Relaxed structures from a DFT study of S substituting for Ru at the coincidence interface of RuAl(110) with Ti-terminated TiN(111)

They can include metastable forms and reference structures, such as a clean host or a free molecule. Learned potentials proposed many of the starting structures, and made any amorphous part.

A periodic cell (Al78N63Ru77STi84), relaxed in r2SCAN with the first 68 atoms held:
303
Lattice="-2.9827 8.4365 0 -17.8964 -4.2182 0 0.049 0.2962 22.4024" pbc="T T T"
N -12.57 -0.913 18.349
N -15.535 -0.338 18.343
N -14.607 4.693 18.337
N -14.542 -3.151 18.364
N -17.485 -2.55 18.403
N -9.612 -1.518 18.416
N -18.515 0.248 18.357
N -7.617 0.705 18.439
N -10.617 1.309 18.4
N -13.598 1.882 18.378
N -16.556 2.457 18.387
N -19.497 3.048 18.406
N -8.658 3.514 18.415
N -11.647 4.104 18.364
N -3.623 5.074 18.389
N -6.622 5.694 18.447
N -4.571 7.875 18.431
N -4.587 0.071 18.464
N -2.596 2.283 18.455
N -5.631 2.909 18.454
N -9.627 6.313 18.472
Ti -12.896 -2.577 19.523
Ti -15.791 -1.997 19.533
Ti -11.995 2.434 19.497
Ti -0.883 2.808 19.515
Ti -14.958 3.036 19.514
Ti -12.997 5.222 19.54
Ti -4.922 6.165 19.546
Ti -7.98 -0.923 19.558
Ti -10.929 -0.317 19.562
Ti -13.887 0.222 19.587
Ti -2.849 0.608 19.623
Ti -16.855 0.752 19.596
Ti -5.904 1.201 19.615
Ti -8.972 1.828 19.593
Ti -3.946 3.429 19.582
Ti -17.883 3.623 19.553
Ti -7.011 4.033 19.61
Ti -10.038 4.619 19.611
Ti -1.94 5.539 19.564
Ti -7.95 6.827 19.589
Ti -2.895 8.449 19.572
Ru -15.34 4.634 21.64
Ru -18.453 4.808 21.649
Ru -12.335 0.42 21.672
Ru -9.36 0.365 21.673
Ru -15.378 0.53 21.69
Ru -18.414 0.641 21.697
Ru -0.652 0.641 21.748
Ru -12.19 4.625 21.726
Ru -3.452 4.836 21.716
Ru -6.486 0.363 21.788
Ru -9.165 4.659 21.817
Ru -6.302 4.822 21.774
Al -10.859 -1.746 21.929
Al -13.932 -1.593 21.899
Al -17.003 -1.483 21.92
Ru -3.638 0.549 21.852
Al -13.752 2.548 21.922
Al -10.732 2.527 21.921
Al -16.845 2.63 21.941
Al -7.798 2.546 21.99
Al -4.996 2.647 22.024
Al -2.088 2.718 21.974
Al -19.919 2.755 21.967
Al -10.791 6.669 22.092
Al -4.99 6.977 22.1
Al -7.888 6.814 22.215
Al -16.961 -3.952 1.53
Ru -15.454 -1.881 1.524
Ru -12.424 -1.938 1.524
Al -13.896 0.189 1.474
Al -10.908 0.151 1.498
Al -16.976 0.251 1.458
Ru -15.403 2.316 1.538
Al -16.915 4.435 1.498
Al -13.887 4.38 1.53
Al -2.038 4.484 1.541
Ru -9.43 -1.974 1.609
Ru -18.455 -1.845 1.58
Al -7.947 0.166 1.581
Al -2.053 0.265 1.619
Ru -12.385 2.275 1.555
Ru -9.416 2.277 1.602
Ru -6.462 2.308 1.645
Ru -18.434 2.366 1.557
Ru -3.513 2.353 1.633
Al -10.892 4.364 1.621
Al -4.969 4.45 1.622
Ru -3.513 6.597 1.638
Al -5.013 0.214 1.673
Al -7.906 4.401 1.669
Ru -9.439 6.486 1.736
Ru -6.462 6.561 1.74
Ru -15.499 0.213 3.501
Al -13.934 -1.906 3.627
Ru -18.431 0.227 3.638
Ru -12.415 0.193 3.608
Ru -9.416 0.184 3.633
Ru -18.416 4.442 3.627
Al -16.949 -1.905 3.665
Al -10.93 -1.924 3.701
Ru -6.467 0.193 3.737
Ru -0.525 0.222 3.688
Al -19.899 2.336 3.722
Al -16.928 2.349 3.662
Al -13.93 2.315 3.654
Al -10.927 2.297 3.722
Al -2.014 2.327 3.74
Ru -15.415 4.446 3.651
Ru -12.431 4.374 3.717
Ru -9.438 4.396 3.748
Ru -3.489 4.441 3.712
Ru -3.496 0.216 3.756
Al -7.948 2.306 3.768
Al -4.978 2.319 3.78
Ru -6.451 4.423 3.754
Al -10.956 6.498 3.789
Al -7.955 6.523 3.837
Al -4.969 6.542 3.809
Al -14.126 0.195 5.422
Al -10.827 0.204 5.638
Ru -15.438 -1.932 5.739
Al -16.929 0.198 5.688
Al -16.911 4.428 5.732
Ru -18.401 -1.925 5.817
Ru -12.466 -1.791 5.829
Al -7.934 0.209 5.799
Al -1.986 0.194 5.842
Ru -18.405 2.296 5.805
Ru -15.435 2.329 5.776
Al -19.898 4.4 5.76
Al -13.935 4.441 5.78
Al -10.967 4.406 5.826
Al -1.988 4.405 5.797
Ru -9.454 -1.882 5.873
Al -4.979 0.203 5.878
Ru -12.48 2.189 5.868
Ru -9.454 2.308 5.874
Ru -6.459 2.319 5.894
Ru -3.482 2.301 5.88
Al -7.96 4.423 5.859
Al -4.967 4.415 5.859
Ru -9.455 6.533 5.899
Ru -6.461 6.53 5.908
Ru -3.473 6.512 5.869
S -12.796 0.192 7.305
Ru -15.317 0.177 7.731
Al -14.006 -2.047 7.831
Al -16.854 -1.964 7.885
Al -10.883 -1.928 7.941
Ru -18.332 0.139 7.875
Ru -0.459 0.145 7.931
Ru -9.435 0.26 7.897
Al -16.91 2.282 7.892
Al -10.935 2.414 7.93
Al -14.046 2.469 7.906
Ru -18.406 4.344 7.873
Ru -12.451 4.425 7.949
Ru -15.441 4.486 7.9
Ru -6.479 0.24 8.001
Ru -3.453 0.19 7.989
Al -19.861 2.231 7.975
Al -4.967 2.306 8.025
Al -1.937 2.26 7.983
Al -7.972 2.378 8.02
Ru -6.477 4.442 7.979
Ru -3.451 4.374 7.958
Ru -9.476 4.48 7.964
Al -4.945 6.5 8.011
Al -10.956 6.563 8.013
Al -7.967 6.565 8.024
Al -13.877 0.248 9.688
Al -16.792 0.069 9.801
Al -11.043 0.353 9.777
Al -1.899 4.283 9.942
Al -16.874 4.35 9.896
Ru -15.185 -1.936 10.044
Al -1.839 0.093 10.003
Al -4.915 0.203 10.024
Al -7.998 0.351 10.003
Al -19.744 4.316 9.953
Al -4.988 4.412 9.978
Al -14.029 4.495 9.956
Al -11.066 4.535 10.01
Al -8.079 4.491 10.005
Ru -15.482 2.218 10.124
Ru -12.615 2.38 10.143
Ru -18.177 -2.027 10.169
Ru -12.399 -1.754 10.154
Ru -9.51 -1.764 10.235
Ru -18.366 2.189 10.195
Ru -9.654 2.396 10.18
Ru -3.414 6.395 10.224
Ru -6.454 6.514 10.232
Ru -3.374 2.24 10.27
Ru -6.491 2.406 10.277
Ru -9.497 6.628 10.251
Ti -12.917 -2.581 12.275
Ti -16.002 -1.984 12.292
Ti -13.89 0.235 12.324
Ti -11.801 2.45 12.322
Ti -1.04 2.823 12.342
Ti -14.828 3.034 12.316
Ti -17.889 3.628 12.344
Ti -12.859 5.246 12.345
Ti -1.997 5.736 12.347
Ti -4.978 6.303 12.323
Ti -7.943 6.834 12.336
Ti -7.915 -1.059 12.364
Ti -10.867 -0.435 12.352
Ti -3.06 0.615 12.385
Ti -16.916 0.889 12.362
Ti -5.954 1.197 12.396
Ti -8.835 1.84 12.377
Ti -3.949 3.431 12.365
Ti -6.872 4.023 12.409
Ti -9.838 4.626 12.431
Ti -3.056 8.467 12.406
N -14.256 -1.456 13.443
N -12.21 0.749 13.445
N -16.255 -3.659 13.46
N -11.23 -2.072 13.479
N -17.263 -0.818 13.483
N -9.237 0.144 13.501
N -1.367 1.17 13.514
N -15.214 1.362 13.468
N -18.212 1.98 13.526
N -13.18 3.549 13.501
N -2.336 4.008 13.508
N -16.208 4.155 13.463
N -5.276 4.599 13.532
N -8.232 5.176 13.543
N -11.212 5.752 13.526
N -6.28 -0.467 13.571
N -4.307 1.769 13.554
N -7.225 2.365 13.581
N -10.184 2.957 13.558
N -3.319 6.807 13.561
N -6.298 7.393 13.577
Ti -14.585 -3.131 14.642
Ti -17.56 -2.52 14.687
Ti -9.569 -1.536 14.706
Ti -12.571 -0.928 14.668
Ti -15.572 -0.318 14.669
Ti -18.565 0.301 14.699
Ti -7.61 0.68 14.747
Ti -10.564 1.28 14.694
Ti -13.542 1.866 14.658
Ti -2.64 2.297 14.724
Ti -16.53 2.486 14.678
Ti -19.523 3.117 14.709
Ti -11.563 4.099 14.735
Ti -14.569 4.705 14.679
Ti -3.637 5.134 14.719
Ti -6.611 5.711 14.73
Ti -9.573 6.298 14.738
Ti -4.639 0.086 14.774
Ti -5.601 2.894 14.763
Ti -8.566 3.501 14.771
Ti -4.629 7.932 14.751
N -12.905 -2.601 15.908
N -15.881 -2.003 15.92
N -10.921 -0.388 15.935
N -13.902 0.208 15.909
N -16.878 0.807 15.927
N -11.912 2.416 15.936
N -14.894 3.016 15.916
N -17.871 3.627 15.931
N -12.908 5.239 15.939
N -7.931 -0.987 15.984
N -2.969 0.624 15.995
N -5.946 1.226 16.01
N -8.926 1.822 15.981
N -0.974 2.823 15.955
N -3.961 3.431 15.984
N -6.94 4.043 16.003
N -9.923 4.643 15.985
N -1.967 5.637 15.957
N -4.954 6.25 15.99
N -7.932 6.85 16.009
N -2.962 8.452 15.961
Ti -14.211 -1.465 17.144
Ti -11.239 -2.057 17.171
Ti -17.204 -0.875 17.167
Ti -6.281 -0.449 17.243
Ti -9.28 0.165 17.216
Ti -12.26 0.76 17.183
Ti -1.29 1.141 17.229
Ti -15.221 1.346 17.19
Ti -18.197 1.922 17.198
Ti -7.27 2.356 17.242
Ti -10.271 2.963 17.192
Ti -13.266 3.558 17.151
Ti -2.312 3.941 17.209
Ti -16.231 4.163 17.156
Ti -5.303 4.565 17.239
Ti -19.193 4.76 17.194
Ti -11.268 5.782 17.226
Ti -3.268 6.755 17.214
Ti -6.263 7.378 17.248
Ti -4.266 1.754 17.273
Ti -8.295 5.194 17.261

A slab (Al78N63Ru77STi84, net moment 14.1 μB), relaxed in r2SCAN with the first 68 atoms held:
303
Lattice="-2.9827 8.4365 0 -17.8964 -4.2182 0 0 0 33.09" pbc="T T F"
N -14.542 -3.151 12.512
N -12.57 -0.913 12.497
N -15.535 -0.338 12.491
N -18.515 0.248 12.505
N -10.617 1.309 12.548
N -13.598 1.882 12.526
N -16.556 2.457 12.535
N -11.647 4.104 12.512
N -14.607 4.693 12.485
N -3.623 5.074 12.537
N -17.485 -2.55 12.551
N -9.612 -1.518 12.564
N -4.587 0.071 12.612
N -7.617 0.705 12.587
N -2.596 2.283 12.603
N -5.631 2.909 12.602
N -19.497 3.048 12.554
N -8.658 3.514 12.564
N -6.622 5.694 12.595
N -9.627 6.313 12.62
N -4.571 7.875 12.579
Ti -11.995 2.434 13.645
Ti -12.896 -2.577 13.671
Ti -15.791 -1.997 13.681
Ti -18.78 -1.41 13.663
Ti -7.98 -0.923 13.706
Ti -10.929 -0.317 13.71
Ti -13.887 0.222 13.735
Ti -16.855 0.752 13.744
Ti -19.837 1.321 13.712
Ti -8.972 1.828 13.741
Ti -14.958 3.036 13.662
Ti -3.946 3.429 13.73
Ti -17.883 3.623 13.701
Ti -20.792 4.231 13.72
Ti -12.997 5.222 13.688
Ti -4.922 6.165 13.694
Ti -7.95 6.827 13.738
Ti -2.849 0.608 13.771
Ti -5.904 1.201 13.764
Ti -7.011 4.033 13.758
Ti -10.038 4.619 13.76
Ru -15.47 -3.628 15.797
Ru -12.335 0.42 15.821
Ru -9.36 0.365 15.821
Ru -15.378 0.53 15.838
Ru -18.414 0.641 15.845
Ru -15.34 4.634 15.788
Ru -6.486 0.363 15.936
Ru -0.652 0.641 15.897
Ru -12.19 4.625 15.875
Ru -6.302 4.822 15.922
Ru -3.452 4.836 15.864
Al -13.932 -1.593 16.047
Ru -3.638 0.549 16
Ru -9.165 4.659 15.965
Al -10.859 -1.746 16.077
Al -17.003 -1.483 16.068
Al -13.752 2.548 16.07
Al -10.732 2.527 16.069
Al -7.798 2.546 16.138
Al -16.845 2.63 16.089
Al -2.088 2.718 16.123
Al -19.919 2.755 16.115
Al -7.808 -1.767 16.24
Al -4.996 2.647 16.172
Al -4.99 6.977 16.248
Al -7.888 6.814 16.363
S -2.651 2.317 4.813
Ti -12.894 -2.584 6.5
Ti -15.89 -1.99 6.509
Ti -7.927 -0.961 6.541
Ti -10.911 -0.364 6.516
Ti -13.898 0.226 6.502
Ti -2.973 0.639 6.536
Ti -16.886 0.818 6.511
Ti -19.866 1.446 6.534
Ti -8.921 1.84 6.539
Ti -11.902 2.447 6.517
Ti -1.002 2.824 6.514
Ti -14.886 3.043 6.505
Ti -3.955 3.425 6.532
Ti -17.885 3.633 6.514
Ti -20.842 4.217 6.536
Ti -9.918 4.658 6.539
Ti -12.896 5.255 6.52
Ti -5.976 1.228 6.559
Ti -6.943 4.048 6.557
Ti -4.96 6.245 6.554
Ti -7.932 6.86 6.559
N -16.22 -3.67 7.636
N -11.24 -2.048 7.626
N -14.227 -1.454 7.617
N -17.197 -0.854 7.631
N -12.24 0.762 7.624
N -1.307 1.146 7.64
N -15.224 1.355 7.617
N -18.21 1.951 7.636
N -10.25 2.978 7.647
N -13.234 3.575 7.625
N -2.306 3.966 7.642
N -16.222 4.166 7.615
N -11.245 5.793 7.648
N -6.276 -0.44 7.678
N -9.257 0.164 7.652
N -4.297 1.759 7.66
N -7.274 2.375 7.676
N -5.307 4.584 7.676
N -8.267 5.184 7.674
N -3.301 6.774 7.661
N -6.286 7.368 7.676
Ti -14.563 -3.138 8.824
Ti -17.541 -2.54 8.844
Ti -9.591 -1.516 8.848
Ti -12.57 -0.921 8.825
Ti -15.557 -0.325 8.828
Ti -18.538 0.268 8.845
Ti -10.588 1.295 8.849
Ti -13.568 1.889 8.827
Ti -16.55 2.482 8.829
Ti -14.57 4.705 8.828
Ti -4.62 0.086 8.898
Ti -7.607 0.695 8.88
Ti -2.628 2.278 8.866
Ti -5.612 2.893 8.887
Ti -19.531 3.084 8.855
Ti -8.601 3.505 8.881
Ti -11.585 4.111 8.851
Ti -3.631 5.093 8.868
Ti -6.615 5.709 8.884
Ti -9.598 6.317 8.873
Ti -4.625 7.908 8.872
N -12.905 -2.599 10.073
N -15.878 -2.009 10.081
N -18.864 -1.41 10.1
N -7.938 -0.979 10.126
N -10.921 -0.377 10.091
N -13.9 0.213 10.073
N -2.962 0.61 10.134
N -16.876 0.802 10.078
N -5.948 1.227 10.147
N -19.86 1.4 10.1
N -8.937 1.836 10.12
N -11.922 2.431 10.084
N -14.905 3.019 10.071
N -3.963 3.416 10.123
N -17.874 3.614 10.083
N -6.954 4.035 10.138
N -20.854 4.22 10.105
N -9.935 4.649 10.12
N -12.913 5.25 10.087
N -4.951 6.237 10.127
N -7.938 6.851 10.146
Ti -16.208 -3.686 11.349
Ti -11.242 -2.051 11.327
Ti -14.214 -1.461 11.312
Ti -17.205 -0.879 11.325
Ti -12.261 0.762 11.334
Ti -15.223 1.345 11.343
Ti -18.198 1.916 11.35
Ti -10.28 2.971 11.348
Ti -13.266 3.565 11.31
Ti -16.227 4.158 11.316
Ti -6.279 -0.447 11.387
Ti -9.279 0.17 11.362
Ti -1.287 1.131 11.375
Ti -4.27 1.754 11.415
Ti -7.276 2.36 11.391
Ti -2.31 3.937 11.356
Ti -5.304 4.562 11.385
Ti -8.297 5.195 11.406
Ti -11.267 5.785 11.375
Ti -3.272 6.752 11.364
Ti -6.267 7.378 11.399
Al -16.867 4.731 18.043
Al -16.903 -3.652 18.09
Ru -15.396 -1.579 18.086
Ru -12.378 -1.641 18.079
Ru -18.391 -1.54 18.138
Al -10.866 0.449 18.068
Al -16.881 0.544 18.073
Al -13.86 0.483 18.057
Ru -15.348 2.602 18.095
Ru -12.338 2.561 18.104
Ru -9.367 2.568 18.143
Ru -18.373 2.662 18.113
Al -13.843 4.673 18.058
Al -10.841 4.657 18.148
Al -1.974 4.784 18.101
Ru -9.386 -1.672 18.15
Al -7.916 0.465 18.154
Al -4.968 0.514 18.224
Al -1.992 0.568 18.175
Ru -6.413 2.608 18.189
Ru -3.46 2.655 18.175
Al -7.851 4.699 18.212
Al -4.913 4.751 18.173
Ru -3.455 6.9 18.183
Ru -9.394 6.785 18.278
Ru -6.409 6.864 18.28
Al -16.864 -1.585 20.226
Al -13.876 -1.606 20.2
Al -10.9 -1.628 20.233
Ru -18.36 0.528 20.222
Ru -15.366 0.508 20.195
Ru -12.377 0.484 20.197
Ru -9.409 0.479 20.236
Al -16.858 2.621 20.215
Al -13.863 2.597 20.214
Al -10.884 2.59 20.245
Ru -18.35 4.741 20.197
Ru -15.366 4.711 20.186
Ru -12.384 4.692 20.223
Al -7.932 -1.627 20.314
Ru -6.431 0.497 20.293
Ru -3.444 0.526 20.297
Ru -0.458 0.537 20.253
Al -19.841 2.643 20.267
Al -7.911 2.601 20.285
Al -4.921 2.627 20.308
Al -1.962 2.637 20.282
Ru -9.394 4.7 20.277
Ru -6.402 4.73 20.3
Ru -3.428 4.75 20.262
Al -4.912 6.855 20.341
Al -7.902 6.831 20.364
Al -16.847 -3.704 22.336
Ru -15.358 -1.6 22.33
Ru -12.39 -1.612 22.338
Al -16.851 0.511 22.316
Al -13.871 0.501 22.307
Al -10.902 0.495 22.333
Ru -15.362 2.611 22.33
Ru -12.385 2.604 22.345
Al -16.855 4.721 22.308
Al -13.882 4.711 22.317
Ru -18.341 -1.592 22.356
Ru -9.422 -1.617 22.376
Al -7.931 0.495 22.37
Al -4.925 0.51 22.403
Al -1.944 0.521 22.386
Ru -18.342 2.621 22.35
Ru -9.41 2.608 22.375
Ru -6.425 2.613 22.398
Ru -3.436 2.623 22.432
Al -10.903 4.714 22.353
Al -7.912 4.725 22.387
Al -4.91 4.729 22.398
Al -1.944 4.729 22.366
Ru -9.412 6.827 22.412
Ru -6.411 6.841 22.43
Ru -3.423 6.845 22.4
Al -16.838 -1.602 24.437
Al -13.875 -1.605 24.447
Ru -18.33 0.505 24.433
Ru -15.355 0.508 24.417
Ru -12.392 0.502 24.427
Al -16.848 2.613 24.44
Al -13.874 2.612 24.441
Ru -18.333 4.727 24.43
Ru -15.368 4.718 24.42
Ru -12.397 4.718 24.439
Al -10.911 -1.609 24.463
Al -7.929 -1.605 24.486
Ru -9.424 0.499 24.453
Ru -6.437 0.51 24.47
Ru -3.434 0.523 24.545
Ru -0.435 0.515 24.452
Al -19.812 2.621 24.481
Al -10.905 2.61 24.47
Al -7.93 2.613 24.479
Al -4.951 2.618 24.501
Al -1.908 2.617 24.474
Ru -9.42 4.718 24.469
Ru -6.424 4.72 24.477
Ru -3.423 4.717 24.534
Al -7.928 6.83 24.515
Al -4.917 6.836 24.518
Al -16.828 -3.748 26.53
Ru -18.287 -1.607 26.535
Ru -15.366 -1.609 26.545
Al -1.85 0.447 26.541
Al -16.824 0.521 26.513
Al -13.881 0.502 26.516
Al -10.912 0.505 26.533
Al -7.949 0.487 26.545
Al -5.014 0.468 26.548
Ru -15.355 2.621 26.537
Al -16.843 4.734 26.52
Al -13.888 4.725 26.525
Al -10.923 4.714 26.543
Al -4.996 4.777 26.549
Al -1.842 4.756 26.529
Ru -12.398 -1.603 26.552
Ru -9.43 -1.612 26.565
Ru -18.299 2.626 26.562
Ru -12.397 2.61 26.554
Ru -9.416 2.617 26.573
Ru -6.473 2.618 26.564
Al -7.931 4.757 26.555
Ru -9.447 6.819 26.595
Ru -3.396 6.789 26.585
Ru -6.436 6.875 26.598

A slab (Al78N63Ru77STi84, net moment 14 μB), relaxed in r2SCAN with the first 68 atoms held:
303
Lattice="-2.9827 8.4365 0 -17.8964 -4.2182 0 0 0 33.09" pbc="T T F"
N -14.542 -3.151 12.512
N -12.57 -0.913 12.497
N -15.535 -0.338 12.491
N -18.515 0.248 12.505
N -10.617 1.309 12.548
N -13.598 1.882 12.526
N -16.556 2.457 12.535
N -11.647 4.104 12.512
N -14.607 4.693 12.485
N -3.623 5.074 12.537
N -17.485 -2.55 12.551
N -9.612 -1.518 12.564
N -4.587 0.071 12.612
N -7.617 0.705 12.587
N -2.596 2.283 12.603
N -5.631 2.909 12.602
N -19.497 3.048 12.554
N -8.658 3.514 12.564
N -6.622 5.694 12.595
N -9.627 6.313 12.62
N -4.571 7.875 12.579
Ti -11.995 2.434 13.645
Ti -12.896 -2.577 13.671
Ti -15.791 -1.997 13.681
Ti -18.78 -1.41 13.663
Ti -7.98 -0.923 13.706
Ti -10.929 -0.317 13.71
Ti -13.887 0.222 13.735
Ti -16.855 0.752 13.744
Ti -19.837 1.321 13.712
Ti -8.972 1.828 13.741
Ti -14.958 3.036 13.662
Ti -3.946 3.429 13.73
Ti -17.883 3.623 13.701
Ti -20.792 4.231 13.72
Ti -12.997 5.222 13.688
Ti -4.922 6.165 13.694
Ti -7.95 6.827 13.738
Ti -2.849 0.608 13.771
Ti -5.904 1.201 13.764
Ti -7.011 4.033 13.758
Ti -10.038 4.619 13.76
Ru -15.47 -3.628 15.797
Ru -12.335 0.42 15.821
Ru -9.36 0.365 15.821
Ru -15.378 0.53 15.838
Ru -18.414 0.641 15.845
Ru -15.34 4.634 15.788
Ru -6.486 0.363 15.936
Ru -0.652 0.641 15.897
Ru -12.19 4.625 15.875
Ru -6.302 4.822 15.922
Ru -3.452 4.836 15.864
Al -13.932 -1.593 16.047
Ru -3.638 0.549 16
Ru -9.165 4.659 15.965
Al -10.859 -1.746 16.077
Al -17.003 -1.483 16.068
Al -13.752 2.548 16.07
Al -10.732 2.527 16.069
Al -7.798 2.546 16.138
Al -16.845 2.63 16.089
Al -2.088 2.718 16.123
Al -19.919 2.755 16.115
Al -7.808 -1.767 16.24
Al -4.996 2.647 16.172
Al -4.99 6.977 16.248
Al -7.888 6.814 16.363
Ti -17.89 -4.203 6.53
Ti -12.9 -2.586 6.5
Ti -15.892 -1.992 6.508
Ti -18.881 -1.392 6.531
Ti -7.922 -0.964 6.541
Ti -10.908 -0.364 6.515
Ti -13.898 0.226 6.502
Ti -16.889 0.818 6.508
Ti -19.877 1.419 6.529
Ti -8.919 1.845 6.538
Ti -11.9 2.446 6.516
Ti -14.89 3.041 6.504
Ti -17.882 3.633 6.511
Ti -9.914 4.658 6.541
Ti -12.895 5.257 6.517
Ti -4.96 6.248 6.55
Ti -2.974 0.623 6.551
Ti -5.944 1.236 6.555
Ti -3.969 3.437 6.551
Ti -6.941 4.049 6.556
Ti -7.932 6.863 6.556
N -16.224 -3.674 7.629
N -11.242 -2.048 7.623
N -14.23 -1.455 7.616
N -17.218 -0.861 7.63
N -9.254 0.165 7.648
N -12.239 0.762 7.623
N -15.228 1.354 7.615
N -18.214 1.952 7.63
N -10.25 2.979 7.647
N -13.235 3.574 7.622
N -16.222 4.166 7.616
N -11.243 5.792 7.648
N -6.275 -0.438 7.674
N -1.311 1.149 7.657
N -4.291 1.76 7.676
N -7.271 2.373 7.672
N -2.307 3.96 7.654
N -5.289 4.572 7.675
N -8.266 5.185 7.672
N -3.3 6.775 7.656
N -6.281 7.387 7.677
Ti -14.565 -3.139 8.823
Ti -17.542 -2.546 8.846
Ti -9.59 -1.515 8.845
Ti -12.573 -0.921 8.824
Ti -15.559 -0.326 8.828
Ti -18.543 0.272 8.846
Ti -10.586 1.294 8.848
Ti -13.571 1.888 8.825
Ti -16.552 2.481 8.828
Ti -19.532 3.083 8.848
Ti -14.569 4.705 8.827
Ti -4.623 0.086 8.899
Ti -7.605 0.695 8.877
Ti -2.628 2.278 8.875
Ti -5.613 2.891 8.89
Ti -8.599 3.507 8.881
Ti -11.586 4.111 8.85
Ti -3.628 5.095 8.871
Ti -6.613 5.707 8.886
Ti -9.594 6.317 8.874
Ti -4.621 7.908 8.875
N -12.906 -2.599 10.071
N -15.878 -2.01 10.081
N -18.864 -1.41 10.103
N -7.937 -0.978 10.125
N -10.921 -0.377 10.089
N -13.901 0.212 10.071
N -2.961 0.61 10.137
N -16.877 0.803 10.078
N -5.95 1.226 10.148
N -19.859 1.403 10.101
N -8.936 1.835 10.119
N -11.922 2.431 10.083
N -14.905 3.019 10.069
N -3.962 3.417 10.127
N -17.876 3.614 10.081
N -6.954 4.036 10.137
N -20.852 4.217 10.106
N -9.935 4.65 10.119
N -12.913 5.249 10.086
N -4.951 6.236 10.129
N -7.938 6.85 10.146
Ti -16.207 -3.687 11.35
Ti -11.242 -2.051 11.326
Ti -14.215 -1.462 11.312
Ti -17.205 -0.879 11.325
Ti -12.261 0.762 11.334
Ti -15.223 1.345 11.343
Ti -10.28 2.971 11.347
Ti -13.266 3.564 11.31
Ti -16.227 4.158 11.315
Ti -6.28 -0.448 11.389
Ti -9.279 0.17 11.362
Ti -1.287 1.131 11.378
Ti -4.27 1.754 11.418
Ti -18.197 1.917 11.351
Ti -7.277 2.36 11.392
Ti -2.309 3.938 11.36
Ti -5.304 4.562 11.386
Ti -8.296 5.195 11.406
Ti -11.267 5.785 11.373
Ti -3.272 6.752 11.366
Ti -6.266 7.378 11.399
Al -16.869 4.731 18.046
Al -16.903 -3.652 18.092
Ru -9.386 -1.672 18.149
Ru -15.397 -1.58 18.085
Ru -12.377 -1.642 18.075
Ru -18.391 -1.54 18.136
Al -10.866 0.449 18.067
Al -16.881 0.544 18.074
Al -13.862 0.483 18.059
Ru -15.349 2.603 18.098
Ru -12.339 2.562 18.105
Ru -9.368 2.57 18.142
Ru -18.373 2.661 18.114
Al -13.843 4.673 18.058
Al -10.842 4.658 18.148
Al -1.973 4.784 18.104
Al -7.916 0.466 18.153
Al -4.967 0.515 18.224
Al -1.99 0.569 18.175
Ru -6.413 2.61 18.189
Ru -3.459 2.656 18.175
Al -7.852 4.701 18.209
Al -4.911 4.753 18.175
Ru -3.454 6.901 18.185
Ru -9.394 6.787 18.278
Ru -6.408 6.865 18.281
Al -16.867 -1.585 20.222
Al -13.869 -1.608 20.185
Al -10.9 -1.629 20.23
Ru -18.358 0.529 20.226
Ru -15.369 0.508 20.199
Ru -12.375 0.485 20.195
Ru -9.411 0.48 20.235
Al -16.863 2.621 20.222
Al -13.865 2.596 20.216
Al -10.882 2.592 20.244
Ru -18.353 4.739 20.202
Ru -15.365 4.708 20.187
Ru -12.385 4.692 20.224
Al -7.933 -1.626 20.311
Ru -6.433 0.499 20.289
Ru -3.441 0.526 20.297
Ru -0.457 0.538 20.255
Al -19.841 2.643 20.275
Al -7.912 2.603 20.284
Al -4.921 2.629 20.304
Al -1.961 2.639 20.276
Ru -9.394 4.702 20.275
Ru -6.403 4.732 20.297
Ru -3.426 4.755 20.266
Al -4.908 6.857 20.345
Al -7.901 6.834 20.363
Ru -18.347 -1.589 22.35
Ru -15.341 -1.599 22.302
Ru -12.39 -1.614 22.333
Al -16.866 0.509 22.332
Al -13.864 0.506 22.304
Al -10.902 0.495 22.334
Ru -15.367 2.607 22.334
Ru -12.38 2.607 22.344
Al -16.854 4.714 22.309
Al -13.885 4.709 22.319
Al -16.858 -3.7 22.353
Ru -9.423 -1.618 22.373
Al -7.934 0.496 22.368
Al -4.93 0.513 22.392
Al -1.933 0.526 22.395
Ru -18.35 2.616 22.368
Ru -9.41 2.608 22.377
Ru -6.427 2.616 22.396
Ru -3.441 2.627 22.415
Al -10.901 4.716 22.352
Al -7.914 4.728 22.384
Al -4.914 4.735 22.39
Al -1.935 4.731 22.376
Ru -9.414 6.829 22.408
Ru -6.41 6.845 22.43
Ru -3.423 6.856 22.415
Al -16.768 -1.6 24.353
Al -13.878 -1.608 24.44
Ru -15.347 0.52 24.406
Ru -12.391 0.499 24.429
Al -13.866 2.615 24.436
Al -1.931 2.622 24.447
Ru -18.331 4.711 24.428
Ru -15.373 4.713 24.425
Ru -12.395 4.72 24.436
Al -10.913 -1.611 24.457
Al -7.928 -1.605 24.481
Ru -18.35 0.457 24.512
Ru -9.423 0.498 24.453
Ru -6.436 0.511 24.461
Ru -3.447 0.526 24.533
Ru -0.455 0.574 24.527
Al -19.831 2.622 24.501
Al -16.86 2.599 24.453
Al -10.902 2.609 24.475
Al -7.927 2.614 24.483
Al -4.943 2.621 24.493
Ru -9.419 4.717 24.468
Ru -6.424 4.724 24.47
Ru -3.434 4.719 24.522
Al -7.933 6.828 24.512
Al -4.916 6.854 24.523
Al -16.801 -3.799 26.535
Ru -15.39 -1.611 26.548
Ru -12.407 -1.609 26.536
Al -13.885 0.495 26.519
Al -10.913 0.506 26.535
Al -7.942 0.493 26.54
Al -5.015 0.451 26.541
Al -16.77 0.578 26.52
Ru -15.332 2.643 26.533
Al -16.863 4.719 26.536
Al -13.879 4.741 26.524
Al -10.924 4.706 26.543
Al -4.992 4.784 26.539
Ru -18.123 -1.58 26.558
Ru -9.422 -1.608 26.562
Al -1.938 0.524 26.628
Ru -18.322 2.583 26.577
Ru -12.401 2.608 26.554
Ru -9.407 2.619 26.576
Ru -6.449 2.617 26.559
Al -1.953 4.698 26.619
Al -7.925 4.756 26.556
Ru -9.453 6.813 26.589
Ru -3.432 6.803 26.601
Ru -6.435 6.885 26.593
S -2.021 2.578 27.943
